Relaxed structures: Fm-3m LiF(100) on P3121 BaZnO2(10-10)

10 cells of LiF(100) on 2 of BaZnO2(10-10), with [011] along [1-210]; the film is strained by +4.5% and −4.4% in the plane and −0.1% along its normal. The learned potential PET-MAD placed the film on the substrate, for up to three pairs of terminations. DFT then relaxed up to 6 Å on each side of the interface, with the rest of the substrate held and the rest of the film rigid, and the same atoms of each slab alone.

The interface (24 Ba, 90 F, 90 Li, 48 O and 24 Zn atoms), relaxed in r2SCAN+rVV10:
276
Lattice="5.8628 0 0 0 13.4023 0 0 0 51.2" pbc="T T F"
Ba 0.974 6.277 6.875
Ba 0.974 12.978 6.875
O 4.53 0.009 7.359
O 4.53 6.71 7.359
O 2.1 4.282 7.859
O 2.1 10.984 7.859
Ba 3.741 2.219 8.502
Zn 3.482 5.579 8.46
Ba 3.741 8.92 8.502
Zn 3.482 12.28 8.46
O 2.033 0.324 9.078
O 2.033 7.025 9.078
O 4.239 4.763 10.041
O 4.239 11.465 10.041
Ba 1.034 4.463 10.259
Ba 1.034 11.164 10.259
Zn 1.183 1.115 10.599
O 5.344 1.979 10.623
Zn 1.183 7.816 10.599
O 5.344 8.681 10.623
O 2.438 2.486 11.396
O 2.438 9.187 11.396
Zn 4.152 3.363 11.458
Zn 4.152 10.064 11.458
Ba 3.942 0.011 11.818
Ba 3.942 6.713 11.818
O 1.313 6.441 12.068
O 1.313 13.142 12.068
O 5.044 4.189 12.941
O 5.044 10.89 12.941
Ba 0.904 2.234 13.573
Zn 0.501 5.584 13.573
Ba 0.904 8.935 13.573
Zn 0.501 12.286 13.573
O 5.044 0.278 14.205
O 5.044 6.979 14.205
O 1.328 4.746 15.086
O 1.328 11.447 15.086
Ba 3.945 4.467 15.329
Ba 3.945 11.169 15.329
Zn 4.147 1.117 15.678
O 2.423 1.955 15.719
Zn 4.147 7.818 15.678
O 2.423 8.656 15.719
O 5.354 2.512 16.505
Zn 1.215 3.351 16.546
O 5.354 9.213 16.505
Zn 1.215 10.052 16.546
Ba 1.014 0 16.895
Ba 1.014 6.701 16.895
O 4.259 6.423 17.137
O 4.259 13.124 17.137
O 2.112 4.189 18.018
O 2.112 10.89 18.018
Ba 3.836 2.234 18.65
Zn 3.432 5.584 18.65
Ba 3.836 8.935 18.65
Zn 3.432 12.286 18.65
O 2.112 0.278 19.283
O 2.112 6.979 19.283
O 4.259 4.746 20.164
O 4.259 11.447 20.164
Ba 1.014 4.467 20.406
Ba 1.014 11.169 20.406
Zn 1.215 1.117 20.755
O 5.354 1.955 20.796
Zn 1.215 7.818 20.755
O 5.354 8.656 20.796
O 2.451 2.505 21.555
O 2.439 9.21 21.55
Zn 4.158 10.046 21.639
Zn 4.168 3.355 21.65
Ba 3.939 6.692 21.943
Ba 3.945 13.392 21.921
O 1.294 6.451 22.207
O 1.297 13.155 22.218
O 5.093 4.183 23.115
O 5.057 10.875 23.107
Ba 0.96 2.138 23.725
Zn 0.513 5.607 23.732
Ba 0.96 8.858 23.719
Zn 0.529 12.249 23.713
O 4.961 0.224 24.348
O 4.943 6.985 24.367
O 1.556 11.341 25.007
O 1.559 4.894 25.126
Ba 3.978 11.477 25.49
Zn 4.198 1.427 25.557
Ba 4.03 4.737 25.553
Zn 4.217 8.17 25.629
O 2.553 2.148 25.956
O 2.454 8.607 26.041
O 5.435 2.674 26.221
Zn 1.231 3.492 26.326
O 5.316 9.519 26.354
Zn 1.242 10.054 26.41
Li 2.394 7.652 27.819
Li 2.655 2.023 28.013
F 4.099 6.133 28.006
Li 5.452 2.135 28.105
F 4.078 0.694 28.22
F 1.209 11.425 28.167
Li 5.287 9.965 28.301
F 4.023 11.462 28.328
F 1.13 0.751 28.394
F 1.178 3.565 28.382
F 3.987 3.559 28.431
F 1.107 6.181 28.4
Li 5.511 4.856 28.548
Li 5.479 7.504 28.455
F 1.074 8.855 28.548
Li 2.548 12.847 28.461
Li 5.587 12.85 28.455
Li 2.598 4.935 28.587
F 3.928 8.724 28.618
Li 2.623 10.059 28.662
Li 1.123 0.829 30.334
Li 4.049 0.813 30.363
F 2.593 2.112 30.402
F 5.506 2.126 30.36
Li 1.13 3.427 30.393
Li 4.03 3.433 30.364
F 2.589 4.836 30.442
F 5.494 4.826 30.413
Li 1.127 6.195 30.425
F 5.486 10.174 30.433
Li 4.064 11.497 30.431
F 2.585 12.827 30.369
F 5.521 12.828 30.362
Li 4.005 6.19 30.547
F 5.477 7.452 30.451
Li 1.093 8.793 30.451
Li 3.998 8.768 30.484
F 2.556 10.191 30.493
Li 1.083 11.473 30.47
F 2.557 7.465 30.556
F 1.11 0.782 32.388
F 4.05 0.779 32.388
Li 2.581 2.12 32.392
Li 5.506 2.123 32.387
F 1.11 3.456 32.393
F 4.044 3.458 32.403
Li 2.568 4.796 32.424
Li 5.508 4.794 32.412
F 1.094 6.132 32.44
Li 5.507 7.479 32.447
F 1.089 8.831 32.439
F 4.04 8.828 32.445
Li 2.571 10.167 32.439
Li 5.492 10.162 32.423
F 1.102 11.517 32.417
F 4.043 11.519 32.414
Li 2.575 12.856 32.397
Li 5.509 12.858 32.41
F 4.044 6.136 32.453
Li 2.551 7.482 32.454
Li 1.108 0.784 34.406
Li 4.039 0.784 34.406
F 2.574 2.124 34.406
F 5.505 2.124 34.406
Li 1.108 3.464 34.406
Li 4.039 3.464 34.406
F 2.574 4.804 34.406
F 5.505 4.804 34.406
Li 1.108 6.145 34.406
Li 4.039 6.145 34.406
F 2.574 7.485 34.406
F 5.505 7.485 34.406
Li 1.108 8.825 34.406
Li 4.039 8.825 34.406
F 2.574 10.165 34.406
F 5.505 10.165 34.406
Li 1.108 11.506 34.406
Li 4.039 11.506 34.406
F 2.574 12.846 34.406
F 5.505 12.846 34.406
F 1.108 0.784 36.389
F 4.039 0.784 36.389
Li 2.574 2.124 36.389
Li 5.505 2.124 36.389
F 1.108 3.464 36.389
F 4.039 3.464 36.389
Li 2.574 4.804 36.389
Li 5.505 4.804 36.389
F 1.108 6.145 36.389
F 4.039 6.145 36.389
Li 2.574 7.485 36.389
Li 5.505 7.485 36.389
F 1.108 8.825 36.389
F 4.039 8.825 36.389
Li 2.574 10.165 36.389
Li 5.505 10.165 36.389
F 1.108 11.506 36.389
F 4.039 11.506 36.389
Li 2.574 12.846 36.389
Li 5.505 12.846 36.389
Li 1.108 0.784 38.371
Li 4.039 0.784 38.371
F 2.574 2.124 38.371
F 5.505 2.124 38.371
Li 1.108 3.464 38.371
Li 4.039 3.464 38.371
F 2.574 4.804 38.371
F 5.505 4.804 38.371
Li 1.108 6.145 38.371
Li 4.039 6.145 38.371
F 2.574 7.485 38.371
F 5.505 7.485 38.371
Li 1.108 8.825 38.371
Li 4.039 8.825 38.371
F 2.574 10.165 38.371
F 5.505 10.165 38.371
Li 1.108 11.506 38.371
Li 4.039 11.506 38.371
F 2.574 12.846 38.371
F 5.505 12.846 38.371
F 1.108 0.784 40.353
F 4.039 0.784 40.353
Li 2.574 2.124 40.353
Li 5.505 2.124 40.353
F 1.108 3.464 40.353
F 4.039 3.464 40.353
Li 2.574 4.804 40.353
Li 5.505 4.804 40.353
F 1.108 6.145 40.353
F 4.039 6.145 40.353
Li 2.574 7.485 40.353
Li 5.505 7.485 40.353
F 1.108 8.825 40.353
F 4.039 8.825 40.353
Li 2.574 10.165 40.353
Li 5.505 10.165 40.353
F 1.108 11.506 40.353
F 4.039 11.506 40.353
Li 2.574 12.846 40.353
Li 5.505 12.846 40.353
Li 1.112 0.785 42.345
Li 4.043 0.785 42.345
F 2.575 2.123 42.336
F 5.507 2.123 42.336
Li 1.112 3.466 42.345
Li 4.043 3.466 42.345
F 2.575 4.804 42.336
F 5.507 4.804 42.336
Li 1.112 6.146 42.345
Li 4.043 6.146 42.345
F 2.575 7.484 42.336
F 5.507 7.484 42.336
Li 1.112 8.827 42.345
Li 4.043 8.827 42.345
F 2.575 10.165 42.336
F 5.507 10.165 42.336
Li 1.112 11.507 42.345
Li 4.043 11.507 42.345
F 2.575 12.845 42.336
F 5.507 12.845 42.336
Li 2.574 2.122 44.275
Li 5.506 2.122 44.275
Li 2.574 4.802 44.275
Li 5.506 4.802 44.275
Li 2.574 7.482 44.275
Li 5.506 7.482 44.275
Li 2.574 10.163 44.275
Li 5.506 10.163 44.275
Li 2.574 12.843 44.275
Li 5.506 12.843 44.275
F 1.112 0.784 44.356
F 4.044 0.784 44.356
F 1.112 3.464 44.356
F 4.044 3.464 44.356
F 1.112 6.145 44.356
F 4.044 6.145 44.356
F 1.112 8.825 44.356
F 4.044 8.825 44.356
F 1.112 11.505 44.356
F 4.044 11.505 44.356

The strained slab of Fm-3m LiF(100) alone (90 F and 90 Li atoms), relaxed in r2SCAN+rVV10:
180
Lattice="5.8628 0 0 0 13.4023 0 0 0 30.24" pbc="T T F"
F 1.122 0.785 7.165
F 4.053 0.785 7.165
Li 2.586 2.124 7.225
Li 5.517 2.124 7.225
F 1.122 3.465 7.165
F 4.053 3.465 7.165
Li 2.586 4.804 7.225
Li 5.517 4.805 7.224
F 1.122 6.146 7.165
F 4.053 6.146 7.165
Li 2.586 7.484 7.224
Li 5.518 7.485 7.225
F 1.122 8.826 7.165
F 4.054 8.826 7.165
Li 2.588 10.167 7.226
Li 5.518 10.166 7.225
F 1.122 11.507 7.166
F 4.054 11.507 7.165
Li 2.585 12.846 7.225
Li 5.518 12.846 7.225
Li 1.12 0.785 9.16
Li 4.051 0.785 9.161
F 2.587 2.126 9.172
F 5.519 2.126 9.172
Li 1.12 3.466 9.161
Li 4.052 3.466 9.16
F 2.587 4.806 9.172
F 5.519 4.806 9.172
Li 1.12 6.146 9.161
Li 4.051 6.147 9.162
F 2.588 7.486 9.172
F 5.519 7.486 9.172
Li 1.12 8.826 9.159
Li 4.051 8.826 9.159
F 2.588 10.167 9.172
F 5.519 10.167 9.172
Li 1.12 11.507 9.161
Li 4.052 11.507 9.161
F 2.587 12.848 9.173
F 5.519 12.848 9.173
F 1.121 0.786 11.155
F 4.053 0.786 11.155
Li 2.585 2.126 11.155
Li 5.516 2.126 11.155
F 1.121 3.467 11.155
F 4.053 3.467 11.155
Li 2.585 4.806 11.155
Li 5.516 4.806 11.155
F 1.121 6.147 11.155
F 4.053 6.147 11.155
Li 2.584 7.487 11.155
Li 5.517 7.487 11.155
F 1.121 8.828 11.155
F 4.053 8.828 11.155
Li 2.585 10.167 11.155
Li 5.516 10.167 11.155
F 1.121 11.508 11.154
F 4.053 11.508 11.155
Li 2.585 12.848 11.155
Li 5.517 12.848 11.155
Li 1.12 0.787 13.14
Li 4.052 0.787 13.14
F 2.586 2.127 13.14
F 5.517 2.127 13.14
Li 1.12 3.468 13.14
Li 4.052 3.468 13.14
F 2.586 4.808 13.14
F 5.517 4.808 13.14
Li 1.12 6.148 13.14
Li 4.052 6.148 13.14
F 2.586 7.488 13.14
F 5.517 7.488 13.14
Li 1.12 8.829 13.14
Li 4.052 8.829 13.14
F 2.586 10.169 13.14
F 5.517 10.169 13.14
Li 1.12 11.509 13.14
Li 4.052 11.509 13.14
F 2.586 12.849 13.14
F 5.517 12.849 13.14
F 1.12 0.787 15.122
F 4.052 0.787 15.122
Li 2.586 2.127 15.122
Li 5.517 2.127 15.122
F 1.12 3.468 15.122
F 4.052 3.468 15.122
Li 2.586 4.808 15.122
Li 5.517 4.808 15.122
F 1.12 6.148 15.122
F 4.052 6.148 15.122
Li 2.586 7.488 15.122
Li 5.517 7.488 15.122
F 1.12 8.829 15.122
F 4.052 8.829 15.122
Li 2.586 10.169 15.122
Li 5.517 10.169 15.122
F 1.12 11.509 15.122
F 4.052 11.509 15.122
Li 2.586 12.849 15.122
Li 5.517 12.849 15.122
Li 1.12 0.787 17.104
Li 4.052 0.787 17.104
F 2.586 2.127 17.104
F 5.517 2.127 17.104
Li 1.12 3.468 17.104
Li 4.052 3.468 17.104
F 2.586 4.808 17.104
F 5.517 4.808 17.104
Li 1.12 6.148 17.104
Li 4.052 6.148 17.104
F 2.586 7.488 17.104
F 5.517 7.488 17.104
Li 1.12 8.829 17.104
Li 4.052 8.829 17.104
F 2.586 10.169 17.104
F 5.517 10.169 17.104
Li 1.12 11.509 17.104
Li 4.052 11.509 17.104
F 2.586 12.849 17.104
F 5.517 12.849 17.104
F 1.12 0.787 19.087
F 4.052 0.787 19.087
Li 2.586 2.127 19.087
Li 5.517 2.127 19.087
F 1.12 3.468 19.087
F 4.052 3.468 19.087
Li 2.586 4.808 19.087
Li 5.517 4.808 19.087
F 1.12 6.148 19.087
F 4.052 6.148 19.087
Li 2.586 7.488 19.087
Li 5.517 7.488 19.087
F 1.12 8.829 19.087
F 4.052 8.829 19.087
Li 2.586 10.169 19.087
Li 5.517 10.169 19.087
F 1.12 11.509 19.087
F 4.052 11.509 19.087
Li 2.586 12.849 19.087
Li 5.517 12.849 19.087
Li 1.124 0.789 21.078
Li 4.056 0.789 21.078
F 2.588 2.127 21.07
F 5.519 2.127 21.07
Li 1.124 3.469 21.078
Li 4.056 3.469 21.078
F 2.588 4.807 21.07
F 5.519 4.807 21.07
Li 1.124 6.15 21.078
Li 4.056 6.15 21.078
F 2.588 7.488 21.07
F 5.519 7.488 21.07
Li 1.124 8.83 21.078
Li 4.056 8.83 21.078
F 2.588 10.168 21.07
F 5.519 10.168 21.07
Li 1.124 11.511 21.078
Li 4.056 11.511 21.078
F 2.588 12.849 21.07
F 5.519 12.849 21.07
Li 2.587 2.125 23.008
Li 5.518 2.125 23.008
Li 2.587 4.805 23.008
Li 5.518 4.805 23.008
Li 2.587 7.486 23.008
Li 5.518 7.486 23.008
Li 2.587 10.166 23.008
Li 5.518 10.166 23.008
Li 2.587 12.847 23.008
Li 5.518 12.847 23.008
F 1.125 0.787 23.09
F 4.056 0.787 23.09
F 1.125 3.467 23.09
F 4.056 3.467 23.09
F 1.125 6.148 23.09
F 4.056 6.148 23.09
F 1.125 8.829 23.09
F 4.056 8.829 23.09
F 1.125 11.509 23.09
F 4.056 11.509 23.09

The interface (24 Ba, 90 F, 90 Li, 48 O and 24 Zn atoms), relaxed in r2SCAN+rVV10:
276
Lattice="5.8628 0 0 0 13.4023 0 0 0 50.4" pbc="T T F"
Ba 0.861 4.152 6.523
Ba 0.861 10.853 6.523
O 4.23 4.737 6.562
O 4.23 11.438 6.562
O 5.412 1.936 7.222
O 5.412 8.637 7.222
Zn 1.092 1.004 7.492
Zn 1.092 7.705 7.492
Zn 4.059 3.288 7.796
Zn 4.059 9.989 7.796
O 2.418 2.29 7.98
O 2.418 8.991 7.98
Ba 3.96 6.571 8.19
Ba 3.96 13.272 8.19
O 1.3 6.035 8.302
O 1.3 12.736 8.302
O 4.948 4.135 9.437
O 4.948 10.836 9.437
Zn 0.445 5.524 9.991
Zn 0.445 12.225 9.991
Ba 0.842 2.341 10.129
Ba 0.842 9.042 10.129
O 5.129 0.277 10.683
O 5.129 6.978 10.683
O 1.328 4.746 11.536
O 1.328 11.447 11.536
Ba 3.945 4.467 11.779
Ba 3.945 11.169 11.779
Zn 4.147 1.117 12.128
Zn 4.147 7.818 12.128
O 2.423 1.955 12.169
O 2.423 8.656 12.169
O 5.354 2.512 12.955
Zn 1.215 3.351 12.996
O 5.354 9.213 12.955
Zn 1.215 10.052 12.996
Ba 1.014 0 13.345
Ba 1.014 6.701 13.345
O 4.259 6.423 13.587
O 4.259 13.124 13.587
O 2.112 4.189 14.468
O 2.112 10.89 14.468
Ba 3.836 2.234 15.1
Zn 3.432 5.584 15.1
Ba 3.836 8.935 15.1
Zn 3.432 12.286 15.1
O 2.112 0.278 15.733
O 2.112 6.979 15.733
O 4.259 4.746 16.614
O 4.259 11.447 16.614
Ba 1.014 4.467 16.856
Ba 1.014 11.169 16.856
Zn 1.215 1.117 17.205
O 5.354 1.955 17.246
Zn 1.215 7.818 17.205
O 5.354 8.656 17.246
O 2.423 2.512 18.032
O 2.423 9.213 18.032
Zn 4.147 3.351 18.073
Zn 4.147 10.052 18.073
Ba 3.945 0 18.422
Ba 3.945 6.701 18.422
O 1.328 6.423 18.664
O 1.328 13.124 18.664
O 5.044 4.189 19.546
O 5.044 10.89 19.546
Ba 0.904 2.234 20.178
Zn 0.501 5.584 20.178
Ba 0.904 8.935 20.178
Zn 0.501 12.286 20.178
O 5.051 0.277 20.84
O 5.058 6.964 20.821
O 1.311 4.735 21.707
O 1.329 11.449 21.69
Ba 3.965 4.441 21.977
Ba 3.957 11.172 21.951
Zn 4.119 7.819 22.241
O 2.445 8.678 22.244
Zn 4.14 1.119 22.303
O 2.45 1.975 22.289
O 5.41 9.2 23.041
O 5.403 2.491 23.15
Zn 1.261 10.058 23.145
Zn 1.258 3.355 23.181
Ba 0.939 0.06 23.421
Ba 0.916 6.795 23.374
O 4.258 6.46 23.752
O 4.27 13.137 23.799
O 2.439 4.045 24.55
O 2.42 10.712 24.522
Zn 3.048 5.728 25.08
Zn 3.109 12.341 25.143
Ba 3.945 8.873 25.236
Ba 3.863 2.111 25.33
O 2.088 7.225 25.642
O 2.057 0.396 25.695
Li 1.785 13.197 27.434
Li 1.809 7.541 27.453
F 3.615 11.665 27.48
F 3.452 3.607 27.848
F 0.393 9.011 27.82
F 3.432 9.015 27.892
Li 1.901 10.335 27.899
F 0.546 11.709 27.92
F 0.41 1.005 28.037
F 3.515 1.023 28.021
Li 1.891 2.275 28.047
F 0.469 3.629 27.98
Li 1.927 4.996 27.975
F 0.443 6.291 28.022
F 3.492 6.266 27.983
Li 4.956 10.408 28.032
Li 4.906 13.027 28.009
Li 4.907 4.978 28.076
Li 4.894 7.6 28.128
Li 4.931 2.316 28.248
Li 3.379 6.343 29.946
Li 0.515 8.992 29.933
Li 3.377 8.989 29.9
F 1.977 10.357 29.884
F 4.882 10.364 29.92
Li 0.551 11.718 29.912
Li 0.524 0.923 29.99
Li 3.4 0.931 29.962
F 1.958 2.312 29.979
Li 0.503 3.661 30.019
Li 3.406 3.652 30.018
F 1.964 4.971 29.964
F 4.878 4.968 29.998
Li 0.525 6.343 29.965
F 1.943 7.674 29.991
F 4.883 7.681 29.985
Li 3.401 11.704 30.007
F 1.984 13.022 30.006
F 4.879 12.999 29.96
F 4.886 2.318 30.06
Li 1.956 7.675 31.95
F 0.491 9.019 31.943
F 3.418 9.018 31.946
Li 4.892 10.343 31.94
F 0.497 11.681 31.945
F 0.494 0.959 31.968
F 3.424 0.96 31.972
Li 1.958 2.3 31.976
Li 4.885 2.302 31.985
F 0.5 3.65 31.976
F 3.412 3.649 31.977
Li 1.956 4.996 31.979
Li 4.883 4.996 31.966
F 0.489 6.328 31.961
F 3.417 6.329 31.961
Li 4.879 7.673 31.954
Li 1.954 10.342 31.959
F 3.425 11.679 31.961
Li 1.957 13.025 31.969
Li 4.891 13.021 31.963
Li 0.49 0.967 33.949
Li 3.421 0.967 33.949
F 1.955 2.307 33.949
F 4.887 2.307 33.949
Li 0.49 3.647 33.949
Li 3.421 3.647 33.949
F 1.955 4.988 33.949
F 4.887 4.988 33.949
Li 0.49 6.328 33.949
Li 3.421 6.328 33.949
F 1.955 7.668 33.949
F 4.887 7.668 33.949
Li 0.49 9.008 33.949
Li 3.421 9.008 33.949
F 1.955 10.349 33.949
F 4.887 10.349 33.949
Li 0.49 11.689 33.949
Li 3.421 11.689 33.949
F 1.955 13.029 33.949
F 4.887 13.029 33.949
F 0.49 0.967 35.931
F 3.421 0.967 35.931
Li 1.955 2.307 35.931
Li 4.887 2.307 35.931
F 0.49 3.647 35.931
F 3.421 3.647 35.931
Li 1.955 4.988 35.931
Li 4.887 4.988 35.931
F 0.49 6.328 35.931
F 3.421 6.328 35.931
Li 1.955 7.668 35.931
Li 4.887 7.668 35.931
F 0.49 9.008 35.931
F 3.421 9.008 35.931
Li 1.955 10.349 35.931
Li 4.887 10.349 35.931
F 0.49 11.689 35.931
F 3.421 11.689 35.931
Li 1.955 13.029 35.931
Li 4.887 13.029 35.931
Li 0.49 0.967 37.913
Li 3.421 0.967 37.913
F 1.955 2.307 37.913
F 4.887 2.307 37.913
Li 0.49 3.647 37.913
Li 3.421 3.647 37.913
F 1.955 4.988 37.913
F 4.887 4.988 37.913
Li 0.49 6.328 37.913
Li 3.421 6.328 37.913
F 1.955 7.668 37.913
F 4.887 7.668 37.913
Li 0.49 9.008 37.913
Li 3.421 9.008 37.913
F 1.955 10.349 37.913
F 4.887 10.349 37.913
Li 0.49 11.689 37.913
Li 3.421 11.689 37.913
F 1.955 13.029 37.913
F 4.887 13.029 37.913
F 0.49 0.967 39.896
F 3.421 0.967 39.896
Li 1.955 2.307 39.896
Li 4.887 2.307 39.896
F 0.49 3.647 39.896
F 3.421 3.647 39.896
Li 1.955 4.988 39.896
Li 4.887 4.988 39.896
F 0.49 6.328 39.896
F 3.421 6.328 39.896
Li 1.955 7.668 39.896
Li 4.887 7.668 39.896
F 0.49 9.008 39.896
F 3.421 9.008 39.896
Li 1.955 10.349 39.896
Li 4.887 10.349 39.896
F 0.49 11.689 39.896
F 3.421 11.689 39.896
Li 1.955 13.029 39.896
Li 4.887 13.029 39.896
Li 0.493 0.969 41.887
Li 3.425 0.969 41.887
F 1.957 2.307 41.879
F 4.888 2.307 41.879
Li 0.493 3.649 41.887
Li 3.425 3.649 41.887
F 1.957 4.987 41.879
F 4.888 4.987 41.879
Li 0.493 6.33 41.887
Li 3.425 6.33 41.887
F 1.957 7.668 41.879
F 4.888 7.668 41.879
Li 0.493 9.01 41.887
Li 3.425 9.01 41.887
F 1.957 10.348 41.879
F 4.888 10.348 41.879
Li 0.493 11.691 41.887
Li 3.425 11.691 41.887
F 1.957 13.029 41.879
F 4.888 13.029 41.879
Li 1.956 2.305 43.817
Li 4.887 2.305 43.817
Li 1.956 4.985 43.817
Li 4.887 4.985 43.817
Li 1.956 7.666 43.817
Li 4.887 7.666 43.817
Li 1.956 10.346 43.817
Li 4.887 10.346 43.817
Li 1.956 13.027 43.817
Li 4.887 13.027 43.817
F 0.494 0.967 43.899
F 3.425 0.967 43.899
F 0.494 3.647 43.899
F 3.425 3.647 43.899
F 0.494 6.328 43.899
F 3.425 6.328 43.899
F 0.494 9.008 43.899
F 3.425 9.008 43.899
F 0.494 11.689 43.899
F 3.425 11.689 43.899
